Relaxed surfaces of Zn5Te6K2 (P-4m2)

Miller indices refer to the conventional cell with roughly a = 4.4 Å, c = 19.7 Å. A slab's termination, or an adsorbate's site, needn't be the most stable one. Unless it was free, the lattice is the bulk crystal's, which may come from another functional.

A (001) slab (2 K, 6 Te and 5 Zn atoms), relaxed in r2SCAN+rVV10:
13
Lattice="4.4327 0 0 0 4.4327 0 0 0 32.6293" pbc="T T F"
K 0 2.216 7.816
Te 2.216 0 8.932
Zn 0 0 10.472
Te 0 2.216 11.93
Zn 2.216 2.216 13.387
Te 2.216 0 14.852
Zn 0 0 16.315
Te 0 2.216 17.777
Zn 2.216 2.216 19.242
Te 2.216 0 20.7
Zn 0 0 22.158
Te 0 2.216 23.698
K 2.216 0 24.813

A (101) slab (6 K, 18 Te and 15 Zn atoms), relaxed in r2SCAN+rVV10 with the first 13 atoms held:
39
Lattice="4.4327 0 0 0 20.0653 0 0 0 28.1579" pbc="T T F"
Zn 2.216 1.392 12.103
Zn 0 12.398 12.324
Te 0 2.816 12.426
Te 2.216 13.822 12.646
K 0 6.855 13.341
Zn 0 18.107 13.617
Te 2.216 19.537 13.941
Te 0 10.411 14.146
Zn 0 3.751 14.91
Zn 2.216 14.757 15.131
Te 2.216 5.247 15.249
Te 0 16.188 15.455
K 2.216 8.804 16.055
Te 0 3.986 7.989
Te 2.216 14.861 8.217
Zn 2.216 2.755 8.427
K 0 7.972 8.58
Zn 0 13.532 8.737
Te 2.216 0.419 9.543
Te 0 11.249 9.825
Zn 0 19.186 9.947
Zn 0 4.77 10.575
Te 2.216 6.332 10.693
Zn 2.216 15.575 10.708
Te 0 17.021 11.199
K 2.216 9.792 11.761
Zn 2.216 0.341 16.514
Te 0 1.84 16.706
Zn 0 11.313 16.727
Te 2.216 12.78 16.884
K 0 5.917 17.797
Zn 0 17.29 17.961
Te 2.216 18.671 18.37
Te 0 9.316 18.474
Zn 2.216 14.419 18.897
Zn 0 3.044 19.043
Te 0 15.366 19.822
Te 2.216 4.084 19.973
K 2.216 8.13 20.595
